Relaxed structures: amorphous Ge17S57Te26

A learned potential made each cell by melting and quenching, and DFT then relaxed it at 0 K.

A cell of the glass, with its volume free (Ge17S57Te26), relaxed in r2SCAN+rVV10:
100
Lattice="14.2278 0 0 0 14.2278 0 0 0 14.2278" pbc="T T T"
S 13.569 2.195 0.02
S 0.718 12.435 0.016
S 5.972 13.197 0.045
S 6.656 11.314 0.439
Ge 2.711 13.352 0.395
S 2.43 1.312 0.576
S 12.311 8.666 0.938
Te 5.531 3.095 1.132
S 0.499 1.221 1.34
Te 13.1 4.484 1.368
Te 0.439 8.753 1.406
S 10.738 1.932 1.507
Te 5.355 5.786 1.541
S 1.096 4.908 1.601
Ge 10.098 12.571 1.637
S 9.446 10.444 1.658
Te 3.912 8.799 2.067
S 12.21 12.236 2.346
S 3.53 12.446 2.293
Ge 11.515 10.098 2.439
Te 6.245 10.26 2.612
Ge 8.985 1.611 2.849
S 9.232 7.055 2.868
S 6.903 2.476 3.003
S 8.657 13.602 2.993
S 4.722 13.916 3.061
Te 2.66 3.504 3.645
S 12.965 6.221 3.559
S 13.201 2.41 3.874
Ge 11.111 7.171 4.145
S 11.616 9.374 4.522
Te 1.014 11.845 4.574
S 1.358 0.031 4.719
S 9.603 2.77 4.691
Ge 3.624 0.328 4.919
Ge 8.228 6.908 4.877
Te 1.65 8.495 4.904
S 4.151 2.423 5.326
S 6.737 5.303 5.341
S 7.307 8.946 5.318
Ge 11.577 2.039 5.42
Te 0.5 3.583 5.367
Te 4.577 6.422 5.368
S 11.559 14.002 5.555
S 10.083 6.486 6.049
Te 3.009 10.714 6.107
S 7.723 14.191 6.305
S 14.125 8.101 6.533
S 4.132 13.441 6.791
Ge 9.802 13.537 6.855
Te 5.63 8.395 6.995
S 9.813 11.309 7.027
S 12.111 3.049 7.275
S 0.55 6.488 7.622
S 13.503 11.811 7.756
Te 2.034 0.351 7.863
S 7.983 3.432 7.966
Ge 7.949 1.207 8.16
Ge 11.495 10.971 8.435
S 11.827 8.774 8.538
Te 13.23 1.02 8.726
S 9.88 0.342 8.823
S 4.457 4.137 8.768
S 2.013 7.136 8.899
Te 0.74 10.244 8.86
S 1.063 3.86 9.07
S 5.792 11.144 9.074
Ge 6.382 3.306 9.519
S 6.36 1.067 9.719
S 8.384 8.632 9.917
S 2.931 0.871 10.059
Ge 2.946 3.116 10.076
S 10.908 5.826 10.132
Te 4.207 9.648 10.107
S 13.868 2.912 10.153
Ge 10.513 8.025 10.189
Te 2.272 11.845 10.504
S 11.044 11.886 10.463
S 10.063 2.766 10.77
Te 7.166 12.183 10.762
Te 14.172 13.768 11.138
Te 0.937 7.086 11.168
S 6.794 4.584 11.309
S 12.824 11.702 11.403
Te 8.021 9.868 11.968
S 11.397 2.087 12.194
S 2.81 3.569 12.232
Ge 8.638 3.722 12.204
Ge 11.254 6.13 12.341
S 11.159 8.398 12.282
Te 3.103 6.024 12.429
S 4.32 13.049 13.051
S 13.206 5.537 13.166
S 8 1.904 13.364
Te 1.155 10.187 13.386
Te 4.299 8.911 13.516
S 9.599 5.204 13.59
Te 6.612 7.324 13.722
S 10.014 13.157 13.701
Ge 10.045 1.148 13.758

A cell of the glass, with its volume free (Ge17S57Te26), relaxed in r2SCAN+rVV10:
100
Lattice="14.3538 0 0 0 14.3538 0 0 0 14.3538" pbc="T T T"
S 0.341 6.548 0.18
Te 2.304 13.309 0.168
S 10.087 12.03 0.25
S 8.597 13.304 0.405
S 4.616 8.044 0.52
Te 2.473 4.219 0.892
Te 12.23 13.293 0.986
Te 11.225 1.392 1.271
Te 0.029 2.418 1.305
S 11.765 7.373 1.31
S 5.652 11.124 1.395
Te 8.368 5.833 1.528
S 8.375 8.218 1.497
Ge 5.936 3.32 1.712
S 13.342 6.164 1.694
S 3.867 2.473 1.796
Ge 4.084 9.648 2.013
Te 12.383 9.657 1.976
S 2.088 10.477 2.142
S 6.054 5.458 2.277
Te 1.225 0.312 2.456
S 8.3 13.245 2.516
S 2.448 5.833 2.653
Te 6.247 14.31 2.89
S 6.993 2.223 3.335
S 10.583 1.712 3.67
Te 10.49 10.261 3.829
S 4.789 8.661 3.945
S 3.265 12.597 4.484
Te 1.408 9.252 4.561
Te 3.265 4.545 4.745
S 12.94 6.941 4.846
Te 11.36 14.228 4.932
Te 14.317 11.673 4.981
Te 10.906 5.721 5.15
Te 8.802 7.61 5.249
S 6.533 11.096 5.21
S 4.172 14.06 5.44
S 0.984 3.999 5.46
Te 13.895 0.721 5.643
Te 4.098 10.302 5.563
S 7.363 5.745 5.908
Te 12.103 10.669 6.109
S 7.735 14.275 6.217
S 4.568 3.011 6.545
Ge 13.964 6.911 6.84
S 1.174 8.48 6.943
Ge 7.152 12.241 6.982
S 0.455 4.816 7.257
S 9.251 2.914 7.424
Te 2.989 0.557 7.53
S 3.694 6.23 7.775
S 8.839 11.075 7.882
Ge 8.473 0.933 8.069
Ge 7.368 6.159 8.099
Te 13.697 1.585 8.437
Ge 4.491 4.222 8.352
S 12.415 7.391 8.381
S 6.625 8.229 8.5
S 5.494 12.175 8.461
Te 2.054 12.532 8.474
Te 13.617 13.223 8.614
S 10.24 14.256 8.937
S 9.383 6.197 9.018
Ge 9.756 4.033 9.335
Ge 4.666 7.534 9.291
S 6.728 1.3 9.411
S 6.396 4.643 9.439
S 3.403 9.368 9.495
S 11.95 4.182 9.696
Ge 9.387 12.324 9.658
S 3.11 3.235 9.892
S 0.113 10.068 9.917
Ge 6.193 13.604 10.042
Ge 13.697 7.976 10.101
S 1.232 6.788 10.321
Te 11.19 10.981 10.86
S 0.554 5.03 11.154
S 7.831 12.666 11.222
S 4.288 13.778 11.154
S 13.898 1.691 11.296
S 8.921 3.412 11.34
Te 12.706 13.274 11.34
Ge 12.118 2.932 11.541
S 4.669 6.935 11.457
S 4.221 3.38 11.613
Ge 3.805 9 11.664
S 10.164 1.857 11.835
S 12.437 7.647 11.911
S 5.423 10.466 12.137
Te 0.706 10.932 12.163
Ge 4.333 1.261 12.404
Ge 13.528 5.866 12.704
S 2.032 9.086 12.996
S 2.257 0.985 13.217
S 12.158 4.262 13.382
S 6.246 1.129 13.577
S 8.101 8.932 13.93
S 6.755 3.08 13.966
Ge 5.987 9.641 14.109

A cell of the glass, with its volume free (Ge17S57Te26), relaxed in r2SCAN+rVV10:
100
Lattice="14.3758 0 0 0 14.3758 0 0 0 14.3758" pbc="T T T"
S 14.257 1.399 0.034
S 5.14 13.461 0.598
Ge 5.138 5.008 0.707
S 11.036 8.001 0.839
S 11.674 4.473 0.926
Ge 12.65 6.474 1.108
S 14.124 9.915 1.116
S 0.635 14.152 1.179
S 2.552 8.214 1.597
S 4.114 3.343 1.77
Te 7.969 13.148 1.884
S 5.83 6.728 1.956
Te 2.059 4.467 2.335
Ge 3.81 13.575 2.277
S 2.019 0.651 2.376
S 2.817 11.586 2.396
S 10.251 13.043 2.515
S 9.062 2.574 2.618
Ge 10.561 4.254 2.832
S 7.234 3.389 3.086
S 13.527 6.798 3.138
Ge 3.964 7.324 3.059
Ge 13.633 9.06 3.15
S 9.482 6.09 3.478
S 8.066 8.912 4.134
S 13.961 12.815 4.111
S 4.953 14.21 4.074
S 2.91 5.717 4.192
S 11.82 9.922 4.179
Ge 1.472 11.635 4.168
S 10.684 14.306 4.215
S 12.08 3.537 4.28
S 1.093 9.419 4.366
S 4.455 8.923 4.548
Ge 7.962 4.892 4.605
S 9.006 0.626 5.03
Ge 6.376 8.097 5.296
Te 8.447 11.159 5.251
S 6.157 5.865 5.436
S 2.031 1.406 5.696
Te 12.875 11.366 5.795
Ge 3.509 14.073 5.766
S 2.577 12.065 6.102
Ge 11.04 4.082 6.182
S 8.838 3.777 6.318
S 0.366 4.753 6.424
S 8.279 13.735 6.519
S 11.598 6.198 6.717
S 5.555 1.843 6.882
Te 9.545 7.401 6.937
Te 0.696 7.089 7.084
Te 6.457 11.037 7.207
S 4.907 0 7.513
S 11.907 2.525 7.509
S 6.639 8.643 7.46
Ge 2.423 2.398 7.646
S 2.951 7.066 7.701
S 4.461 3.304 7.883
S 0.698 3.714 8.146
Te 12.262 9.191 8.324
Te 9.17 14.37 8.875
Te 10.74 11.317 9.086
Te 0.548 9.707 9.171
S 8.982 7.278 9.344
Te 0.566 12.409 9.342
S 2.149 0.972 9.358
Ge 11.553 3.265 9.592
S 9.348 3.541 9.912
Te 4.176 10.314 9.9
S 12.163 5.379 10.11
Te 3.083 6.406 10.151
S 7.208 14.126 10.189
Ge 9.973 5.633 10.429
S 0.826 6.079 10.751
Te 12.911 1.547 10.966
Te 6.571 2.044 10.997
S 9.637 10.216 11.014
Te 4.249 12.834 11.024
Te 2.3 2.492 11.223
Te 6.043 9.027 11.507
Te 10.875 14.223 11.725
Te 0.075 12.747 12.028
S 12.819 8.859 12.129
Te 7.07 5.803 12.347
Ge 0.256 7.574 12.424
S 9.429 6.255 12.503
Te 4.458 1.398 12.608
S 1.954 8.971 12.703
Te 9.27 11.448 13.018
Te 2.629 12.579 13.213
S 3.796 5.782 13.399
S 5.217 9.33 13.727
Te 9.997 1.384 13.949
S 1.289 2.672 14.019
S 14.259 6.027 13.992
Ge 3.473 7.938 13.981
S 6.915 4.098 14.095
S 11.423 11.535 14.117
Ge 12.328 9.513 14.228
S 7.873 0.498 14.358

A cell of the glass, with its volume free (Ge17S57Te26), relaxed in r2SCAN+rVV10:
100
Lattice="14.384 0 0 0 14.384 0 0 0 14.384" pbc="T T T"
Ge 4.142 7.314 0.099
S 4.545 14.157 0.108
S 0.32 1.364 0.263
Ge 13.906 6.399 0.673
S 9.404 12.783 0.824
Te 11.338 1.846 1.149
S 4.656 5.452 1.205
S 2.903 8.796 1.231
Ge 6.731 9.303 1.324
S 5.984 11.405 1.304
Te 0.81 13.53 1.268
S 8.961 9.131 1.354
S 11.89 7.02 1.474
S 8.379 5.697 1.73
S 12.873 13.024 1.745
S 1.075 5.592 2.01
S 4.133 2.422 2.096
Ge 7.659 12.59 2.213
Ge 4.769 0.278 2.298
Ge 6.316 6.091 2.529
S 6.989 0.287 2.659
S 12.365 0.279 2.834
Ge 1.994 7.495 2.822
S 6.051 8.248 3.154
S 9.397 2.48 3.619
Ge 8.614 4.594 3.661
S 0.203 8.529 3.693
Te 0.661 10.878 3.849
S 3.595 13.576 3.817
Te 10.561 10.978 3.883
S 8.223 11.603 4.142
S 6.445 4.711 4.273
S 3.419 6.821 4.35
S 10.14 5.396 5.075
S 12.703 2.603 5.321
Ge 10.634 3.217 5.411
Te 8.598 8.545 5.577
S 2.197 11.025 5.68
S 0.082 13.756 5.678
Te 3.042 2.512 5.832
Te 4.67 0.078 5.879
Te 1.8 5.482 5.851
S 11.43 11.555 5.996
Te 12.152 14.048 5.99
Te 7.555 1.561 6.137
Te 6.303 7.513 6.76
S 13.729 7.968 7.141
S 9.628 2.415 7.241
Te 4.895 3.807 7.629
S 3.297 5.889 7.627
Te 0.884 11.922 7.609
Te 12.439 6.042 7.747
Te 10.292 8.519 7.825
Te 7.736 11.798 7.819
Te 5.393 10.363 7.921
S 0.168 4.684 7.957
S 6.142 1.507 8.066
Te 13.572 2.444 8.125
S 12.019 14.213 8.346
Te 7.515 6.163 8.811
Te 3.969 12.702 8.807
S 1.73 9.881 8.946
Te 12.26 11.434 9.11
Ge 14.38 8.537 9.209
S 8.655 8.171 9.536
S 2.245 1.024 9.92
S 4.466 4.083 10.075
S 8.09 12.627 10.069
S 12.604 9.327 10.33
S 0.798 6.91 10.484
S 8.093 3.266 10.612
Te 0.231 2.19 10.711
S 11.706 4.188 10.687
Te 13.971 12.923 10.723
Ge 3.8 2.168 11
S 9.41 11.36 11.007
S 5.429 0.648 11.247
Te 2.757 8.263 11.183
Te 4.276 11.372 11.234
S 10.326 0.723 11.508
Ge 10.094 2.939 11.561
Ge 7.112 1.862 12.031
S 0.358 11.103 12.153
S 10.968 7.245 12.407
S 8.352 10.279 12.425
Ge 11.693 5.164 12.728
S 3.353 6.372 12.654
S 8.709 0.431 12.751
S 2.984 2.853 12.974
Te 2.279 12.317 12.976
S 10.086 3.836 13.627
S 13.68 4.723 13.589
S 12.894 1.095 13.788
S 6.001 8.378 13.817
S 6.537 2.941 13.885
S 14.306 8.273 13.905
Ge 12.079 8.325 14.025
S 11.695 10.515 14.008
Ge 4.549 2.028 14.318
Ge 9.498 10.74 14.306

A cell of the glass, with its volume free (Ge17S57Te26), relaxed in r2SCAN+rVV10:
100
Lattice="14.2557 0 0 0 14.2557 0 0 0 14.2557" pbc="T T T"
S 2.014 10.451 0.031
Ge 1.843 3.753 0.18
Te 0.466 0.591 0.32
S 7.786 9.943 0.59
S 5.379 12.66 0.663
S 3.106 5.345 0.991
S 11.041 4.385 1.347
S 5.251 2.357 1.396
S 5.713 7.186 1.635
S 1.974 9.032 1.553
S 1.775 2.131 1.689
Te 7.627 2.073 1.722
Te 12.654 7.868 1.794
Te 8.528 11.904 1.811
Ge 9.055 5.282 1.875
S 14.161 13.275 1.941
Te 11.946 10.529 2.377
Te 4.116 9.364 2.714
Te 11.741 13.783 2.943
S 9.255 7.188 2.994
S 7.908 3.919 3.212
Ge 7.058 7.466 3.314
S 14.002 5.054 3.387
Te 3.18 11.932 3.475
S 7.048 9.646 3.992
S 9.214 0.011 4.142
S 3.407 4.23 4.086
Te 14.114 10.752 4.14
S 5.372 0.691 4.525
Ge 1.509 5.231 4.792
S 1.725 0.795 4.94
S 11.838 2.639 5.129
S 6.296 6.294 5.09
S 2.105 7.355 5.247
Te 5.185 12.645 5.205
Ge 12.953 4.551 5.31
Te 12.803 12.848 5.426
Te 12.553 8.146 5.537
Ge 3.684 1.464 5.784
S 4.069 3.683 5.964
S 11.482 6.005 6.088
Ge 6.795 9.237 6.204
Ge 9.302 13.577 6.212
S 4.591 9.456 6.287
Te 10.115 11.123 6.424
S 7.471 7.135 6.547
S 0.547 4.284 6.551
S 8.596 2.988 6.683
Te 0.61 8.041 7.016
S 1.168 11.904 6.953
Ge 1.536 14.042 6.96
Ge 10.726 2.439 7.051
S 10.959 0.247 7.447
S 7.386 13.801 7.452
S 7.933 10.55 7.55
S 3.546 0.42 7.771
S 14.225 1.032 8.06
Ge 7.695 1.627 8.189
Te 3.963 8.742 8.562
S 5.778 2.581 8.809
S 11.482 3.613 8.821
Te 10.374 8.508 9.225
S 2.325 3.472 9.258
Te 3.329 11.3 9.32
Ge 1.061 1.722 9.856
S 13.712 12.316 9.857
S 8.908 1.268 10.037
S 8.326 4.935 10.144
Ge 9.814 3.276 10.302
S 12.478 9.003 10.296
S 9.969 11.71 10.252
Ge 6.469 3.74 10.624
Te 5.802 11.297 10.635
S 2.049 14.057 10.7
S 4.944 5.417 10.785
Ge 12.101 11.165 10.885
Ge 2.928 4.471 11.142
S 8.935 8.576 11.078
S 13.61 2.131 11.275
Te 5.819 13.943 11.384
S 0.411 13.186 11.537
S 1.723 6.281 11.655
S 9.017 10.708 11.714
S 13.914 4.097 11.791
Te 3.371 8.089 11.82
S 10.551 2.938 12.39
S 6.568 2.606 12.471
S 11.649 6.363 12.477
S 1.548 9.555 12.526
S 2.807 2.801 12.619
S 12.268 11.511 13.111
Te 3.833 13.601 13.277
Te 11.479 13.776 13.377
Ge 10.376 4.857 13.511
Te 11.216 8.351 13.714
S 13.962 4.193 13.828
Te 8.776 13.476 13.787
S 8.349 5.612 14.013
Te 5.241 4.266 14.2
Te 5.469 10.384 14.2

A cell of the glass, with its volume free (Ge17S57Te26), relaxed in r2SCAN+rVV10:
100
Lattice="14.3134 0 0 0 14.3134 0 0 0 14.3134" pbc="T T T"
S 13.723 9.337 0.196
S 4.208 2.924 0.634
S 11.698 5.147 0.631
S 1.235 0.783 0.836
Te 9.776 9.028 0.805
S 2.925 8.409 0.887
S 0.842 4.421 1.12
Te 8.286 5.961 1.052
S 7.827 3.55 1.192
S 5.217 13.21 1.454
Ge 1.11 9.472 1.619
Te 3.085 4.627 1.903
Te 8.809 13.488 1.996
Te 0.05 2.375 2.24
S 5.555 11.357 2.198
S 6.627 0.159 2.285
Te 12.076 6.899 2.329
Te 6.14 6.978 2.429
S 1.532 11.478 2.508
S 7.949 3.082 3.165
Te 8.967 9.486 3.38
Te 12.522 14.253 3.398
S 0.683 8.37 3.517
S 10.96 1.652 3.739
Te 10.452 5.381 3.927
Te 5.688 3.085 4.079
S 10.805 10.751 4.242
Ge 1.732 10.179 4.338
Ge 4.864 11.41 4.333
S 3.831 9.462 4.621
S 6.982 6.945 4.67
Te 12.179 3.471 4.925
S 1.447 5.002 5.039
S 3.718 13.183 5.035
Te 12.187 9.069 5.434
S 6.768 11.147 5.554
Te 9.089 13.055 5.828
S 14.167 6.016 5.885
S 12.485 13.529 5.906
Te 5.845 5.047 5.989
S 0.793 11.209 6.066
S 0.805 1.647 6.321
S 10.931 0.214 6.627
Te 6.905 0.364 6.561
S 4.065 2.971 6.588
Ge 1.956 3.53 6.719
Te 10.264 7.724 6.748
Te 8.651 4.328 6.769
S 2.828 7.506 6.942
Te 2.907 11.997 7.008
Ge 0.998 6.513 7.774
Te 6.251 11.383 7.913
Te 8.17 2.069 8.283
S 5.981 9.031 8.361
Te 0.595 0.682 8.52
S 11.125 11.114 8.503
S 1.373 4.514 8.663
Ge 3.877 8.368 8.719
S 13.931 7.76 9.002
S 2.952 0.81 9.179
S 11.358 4.084 9.186
Te 9.805 9.089 9.159
Te 8.137 6.189 9.569
S 2.651 10.06 9.552
S 4.326 6.5 9.885
S 12.083 13.95 10.243
S 12.76 3.116 10.311
Ge 10.538 12.326 10.253
S 8.582 13.476 10.284
Ge 0.857 9.005 10.383
Te 5.849 1.461 10.748
Ge 10.303 5.305 10.775
S 13.69 10.546 11.014
S 7.283 12.173 11.207
Ge 2.669 1.288 11.358
Ge 11.62 1.492 11.426
S 9.462 2.123 11.559
S 0.865 14.282 11.623
Ge 5.37 7.216 11.738
S 7.588 7.379 11.669
S 2.472 3.49 11.782
S 11.417 6.992 11.753
S 6.284 3.547 11.902
S 1.586 7.722 12.03
S 10.475 10.965 12.018
S 4.941 9.344 12.288
S 4.427 0.42 12.417
S 9.839 3.907 12.497
Ge 4.344 3.925 12.947
Ge 8.636 11.808 13.001
Te 13.031 5.745 13.089
Ge 2.894 9.181 13.125
Ge 0.02 10.996 13.117
S 2.226 11.324 13.14
Ge 14.104 0.28 13.549
S 12.417 1.726 13.527
S 4.493 6.104 13.481
S 13.075 12.633 13.91
S 9.125 13.793 13.934
S 7.779 10.166 14.18
